Relaxed structures from a DFT study of the reaction O-Zr(NMe2)3* + H2O → O-Zr(NMe2)2(OH)* + HNMe2 (co-reactant's ligand exchange; following O-H* + Zr(NMe2)4 → O-Zr(NMe2)3* + HNMe2; the grafted Zr is bonded to one O and one OH of the surface) on amorphous InGaZnO4 with 6.9 OH per nm²

They can include metastable forms and reference structures, such as a clean host or a free molecule. Learned potentials proposed many of the starting structures, and made any amorphous part.

A slab (C4Ga12H26In12N2O56Zn12Zr), relaxed in r2SCAN+rVV10 with the first 49 atoms held:
125
Lattice="10.829 0 0 0.3179 10.7511 0 0 0 30" pbc="T T F"
H 6.159 1.301 6.038
H 9.985 6.903 6
O 6.706 1.677 6.732
H 1.831 8.44 6.737
O 10.09 6.826 6.95
O 8.868 9.608 7.05
H 6.772 5.285 7.134
O 2.513 8.651 7.381
H 3.297 10.146 7.561
Zn 3.717 7.121 7.902
Zn 6.086 3.032 8.03
O 6.423 4.947 7.963
O 2.601 5.678 8.016
In 7.698 0.346 8.124
Zn 0.766 6.134 8.088
Ga 9.493 8.29 8.071
O 3.888 10.652 8.162
O 5.386 7.717 8.442
O 4.489 2.702 9.114
O 0.259 7.92 9.051
O 1.716 3.176 9.243
Zn 1.709 9.127 9.236
Ga 4.83 9.322 9.173
O 7.258 2.042 9.269
In 2.622 1.39 9.402
H 9.552 5.044 9.396
O 10.501 5.272 9.447
O 6.345 10.305 9.376
O 8.415 7.617 9.45
In 3.377 4.463 9.578
In 6.727 6.307 9.645
O 9.246 10.389 9.787
O 0.994 0.127 9.881
O 3.435 8.629 10.243
In 5.629 1.426 10.6
O 8.09 4.944 10.619
O 4.987 5.459 10.582
Ga 10.218 0.599 10.681
O 9.913 2.411 10.734
Zn 8.079 2.971 10.749
In 10.23 7.105 10.838
In 7.68 9.351 10.783
In 0.573 3.853 10.89
O 3.678 0.929 11.12
O 2.184 5.177 11.183
Zn 4.381 7.154 11.381
O 6.287 7.765 11.385
O 6.467 2.804 11.964
Zn 2.419 8.977 11.968
O 0.565 8.504 11.878
O 6.591 0.075 11.98
O 1.528 2.36 12.123
O 10.398 5.55 12.214
Zn 5.667 4.554 12.264
Ga 8.678 4.986 12.433
O 9.969 0.341 12.523
O 8.766 8.325 12.454
Ga 2.882 1.196 12.862
O 3.3 7.322 12.905
Ga 7.114 7.558 13.063
Ga 10.29 9.337 13.087
O 8.925 3.323 13.189
O 7.182 5.728 13.229
In 2.319 5.43 13.29
O 3.027 10.116 13.319
In 10.755 2.176 13.475
In 6.498 1.214 13.63
O 4.291 4.625 13.649
O 4.428 1.661 13.881
O 5.982 8.48 14.153
Zn 4.068 8.627 14.155
O 1.642 1.351 14.465
O 0.987 4.063 14.542
Ga 4.74 3.252 14.766
O 1.318 6.594 14.823
O 10.779 9.609 14.841
O 6.602 2.908 14.98
Ga 8.395 3.333 14.987
H 6.314 5.681 15.149
O 7.292 0.001 15.183
Zn 1.847 10.321 15.199
H 1.857 7.257 15.296
O 9.667 2.034 15.39
O 9.142 4.859 15.627
O 8.353 7.949 15.609
Ga 6.928 9.115 15.614
Zn 9.142 0.255 15.736
Ga 0.206 5.343 15.764
O 2.922 8.76 15.767
In 1.662 2.601 16.097
O 6.499 5.788 16.094
O 3.691 3.294 16.292
Zn 10.254 8.399 16.272
Ga 8.393 6.317 16.521
H 3.709 4.237 16.642
H 3.427 8.987 16.557
O 10.303 6.649 16.941
O 1.469 0.722 17.031
O 3.828 5.805 17.04
O 5.785 8.729 17
O 1 4.283 17.207
H 2.946 6.001 17.372
O 10.007 10.063 17.368
H 0.658 0.512 17.514
Zr 5.461 6.927 17.612
H 0.469 4.265 18.007
H 9.393 10.018 18.104
H 7.154 4.287 18.217
N 7.571 6.356 18.322
C 7.589 5.011 18.912
H 8.052 8.329 18.858
H 8.613 4.69 19.147
C 8.165 7.316 19.254
H 9.233 7.119 19.401
N 4.769 7.188 19.542
H 5.294 9.218 19.646
H 7.014 4.989 19.846
H 4.119 5.206 19.784
H 7.654 7.276 20.222
C 4.856 8.438 20.272
C 4.197 6.137 20.352
H 3.86 8.782 20.588
H 3.184 6.401 20.695
H 5.469 8.341 21.181
H 4.797 5.935 21.253

A slab (C4Ga12H26In12N2O56Zn12Zr), relaxed in r2SCAN+rVV10 with the first 49 atoms held:
125
Lattice="10.829 0 0 0.3179 10.7511 0 0 0 30" pbc="T T F"
H 6.159 1.301 6.038
H 9.985 6.903 6
O 6.706 1.677 6.732
H 1.831 8.44 6.737
O 10.09 6.826 6.95
O 8.868 9.608 7.05
H 6.772 5.285 7.134
O 2.513 8.651 7.381
H 3.297 10.146 7.561
Zn 3.717 7.121 7.902
Zn 6.086 3.032 8.03
O 6.423 4.947 7.963
O 2.601 5.678 8.016
In 7.698 0.346 8.124
Zn 0.766 6.134 8.088
Ga 9.493 8.29 8.071
O 3.888 10.652 8.162
O 5.386 7.717 8.442
O 4.489 2.702 9.114
O 0.259 7.92 9.051
O 1.716 3.176 9.243
Zn 1.709 9.127 9.236
Ga 4.83 9.322 9.173
O 7.258 2.042 9.269
In 2.622 1.39 9.402
H 9.552 5.044 9.396
O 10.501 5.272 9.447
O 6.345 10.305 9.376
O 8.415 7.617 9.45
In 3.377 4.463 9.578
In 6.727 6.307 9.645
O 9.246 10.389 9.787
O 0.994 0.127 9.881
O 3.435 8.629 10.243
In 5.629 1.426 10.6
O 8.09 4.944 10.619
O 4.987 5.459 10.582
Ga 10.218 0.599 10.681
O 9.913 2.411 10.734
Zn 8.079 2.971 10.749
In 10.23 7.105 10.838
In 7.68 9.351 10.783
In 0.573 3.853 10.89
O 3.678 0.929 11.12
O 2.184 5.177 11.183
Zn 4.381 7.154 11.381
O 6.287 7.765 11.385
O 6.467 2.804 11.964
Zn 2.419 8.977 11.968
O 0.566 8.502 11.878
O 6.592 0.074 11.981
O 1.527 2.358 12.12
O 10.404 5.545 12.211
Zn 5.661 4.554 12.268
Ga 8.684 4.982 12.433
O 8.767 8.322 12.45
O 9.967 0.337 12.521
Ga 2.883 1.195 12.861
O 3.308 7.315 12.914
Ga 7.115 7.563 13.066
Ga 10.292 9.333 13.09
O 8.927 3.319 13.191
O 7.182 5.727 13.222
In 2.275 5.446 13.279
O 3.034 10.118 13.31
In 10.755 2.168 13.47
In 6.515 1.211 13.632
O 4.3 4.657 13.691
O 4.438 1.664 13.874
O 5.979 8.462 14.171
Zn 4.06 8.637 14.171
O 1.648 1.357 14.463
O 1.026 4.078 14.544
Ga 4.755 3.239 14.768
O 1.24 6.658 14.763
O 10.77 9.632 14.841
O 6.62 2.904 14.979
Ga 8.417 3.346 14.998
H 6.536 5.609 15.025
Zn 1.83 10.341 15.21
O 7.606 10.75 15.192
H 4.178 5.814 15.306
H 1.845 7.235 15.272
O 9.68 2.036 15.395
O 9.2 4.871 15.6
O 8.381 7.947 15.581
Ga 6.948 9.102 15.624
Zn 9.137 0.259 15.746
O 2.881 8.789 15.744
Ga 0.245 5.366 15.775
O 6.625 5.703 15.989
In 1.641 2.602 16.099
O 3.932 5.996 16.23
O 3.68 3.318 16.29
Zn 10.284 8.403 16.269
H 3.62 4.293 16.484
Ga 8.447 6.322 16.519
H 3.339 8.93 16.58
O 1.451 0.731 17.035
O 10.328 6.663 16.962
O 5.824 8.671 17.012
O 1 4.276 17.197
Zr 5.427 6.813 17.376
O 10.009 10.063 17.371
H 0.64 0.523 17.52
H 0.53 4.315 18.034
H 9.401 9.999 18.111
H 7.21 4.258 18.157
N 7.53 6.343 18.262
H 4.067 4.545 18.809
H 7.914 8.337 18.789
C 7.578 5.007 18.866
H 8.601 4.73 19.155
N 4.467 6.577 19.177
C 8.013 7.337 19.219
H 9.065 7.168 19.479
C 3.876 5.316 19.563
H 2.784 5.401 19.668
H 6.952 4.968 19.766
H 4.717 8.551 19.842
H 7.415 7.308 20.139
C 4.268 7.61 20.17
H 3.199 7.793 20.349
H 4.274 4.949 20.521
H 4.718 7.339 21.138

A slab (C4Ga12H26In12N2O56Zn12Zr), relaxed in r2SCAN+rVV10 with the first 49 atoms held:
125
Lattice="10.829 0 0 0.3179 10.7511 0 0 0 30" pbc="T T F"
H 6.159 1.301 6.038
H 9.985 6.903 6
O 6.706 1.677 6.732
H 1.831 8.44 6.737
O 10.09 6.826 6.95
O 8.868 9.608 7.05
H 6.772 5.285 7.134
O 2.513 8.651 7.381
H 3.297 10.146 7.561
Zn 3.717 7.121 7.902
Zn 6.086 3.032 8.03
O 6.423 4.947 7.963
O 2.601 5.678 8.016
In 7.698 0.346 8.124
Zn 0.766 6.134 8.088
Ga 9.493 8.29 8.071
O 3.888 10.652 8.162
O 5.386 7.717 8.442
O 4.489 2.702 9.114
O 0.259 7.92 9.051
O 1.716 3.176 9.243
Zn 1.709 9.127 9.236
Ga 4.83 9.322 9.173
O 7.258 2.042 9.269
In 2.622 1.39 9.402
H 9.552 5.044 9.396
O 10.501 5.272 9.447
O 6.345 10.305 9.376
O 8.415 7.617 9.45
In 3.377 4.463 9.578
In 6.727 6.307 9.645
O 9.246 10.389 9.787
O 0.994 0.127 9.881
O 3.435 8.629 10.243
In 5.629 1.426 10.6
O 8.09 4.944 10.619
O 4.987 5.459 10.582
Ga 10.218 0.599 10.681
O 9.913 2.411 10.734
Zn 8.079 2.971 10.749
In 10.23 7.105 10.838
In 7.68 9.351 10.783
In 0.573 3.853 10.89
O 3.678 0.929 11.12
O 2.184 5.177 11.183
Zn 4.381 7.154 11.381
O 6.287 7.765 11.385
O 6.467 2.804 11.964
Zn 2.419 8.977 11.968
O 0.564 8.504 11.879
O 6.59 0.074 11.981
O 1.527 2.358 12.121
O 10.398 5.551 12.214
Zn 5.668 4.554 12.263
Ga 8.678 4.988 12.433
O 9.969 0.34 12.523
O 8.765 8.326 12.455
Ga 2.882 1.196 12.861
O 3.301 7.322 12.905
Ga 7.113 7.559 13.065
Ga 10.29 9.337 13.087
O 8.923 3.322 13.185
O 7.182 5.729 13.229
In 2.321 5.429 13.289
O 3.027 10.116 13.32
In 10.755 2.176 13.473
In 6.496 1.212 13.631
O 4.293 4.628 13.65
O 4.426 1.661 13.883
O 5.98 8.477 14.158
Zn 4.067 8.627 14.156
O 1.642 1.352 14.464
O 0.988 4.063 14.538
Ga 4.741 3.254 14.765
O 1.321 6.593 14.821
O 10.778 9.61 14.842
O 6.601 2.908 14.982
Ga 8.393 3.333 14.983
H 6.309 5.689 15.145
O 7.286 0 15.187
Zn 1.845 10.323 15.198
H 1.856 7.259 15.294
O 9.664 2.034 15.388
O 9.144 4.86 15.617
O 8.352 7.948 15.607
Ga 6.926 9.112 15.62
Zn 9.138 0.255 15.735
Ga 0.206 5.343 15.76
O 2.921 8.763 15.768
In 1.663 2.604 16.094
O 6.498 5.788 16.09
O 3.692 3.294 16.291
Zn 10.251 8.4 16.273
Ga 8.395 6.314 16.515
H 3.71 4.238 16.643
H 3.425 8.987 16.559
O 10.304 6.649 16.936
O 1.463 0.728 17.03
O 3.832 5.805 17.043
O 5.796 8.722 17.016
O 1.003 4.286 17.202
H 2.949 6.007 17.37
O 10 10.064 17.368
H 0.649 0.522 17.51
Zr 5.469 6.916 17.619
H 0.474 4.273 18.005
H 9.381 10.018 18.1
H 7.135 4.266 18.171
N 7.579 6.326 18.317
C 7.591 4.967 18.875
H 8.077 8.282 18.9
H 8.615 4.627 19.083
C 8.187 7.259 19.269
H 9.255 7.053 19.401
N 4.79 7.153 19.558
H 5.307 9.184 19.694
H 7.033 4.931 19.819
H 4.138 5.167 19.776
H 7.683 7.196 20.239
C 4.899 8.384 20.316
C 4.22 6.091 20.357
H 3.21 6.351 20.708
H 3.916 8.711 20.683
H 5.549 8.268 21.197
H 4.825 5.877 21.252
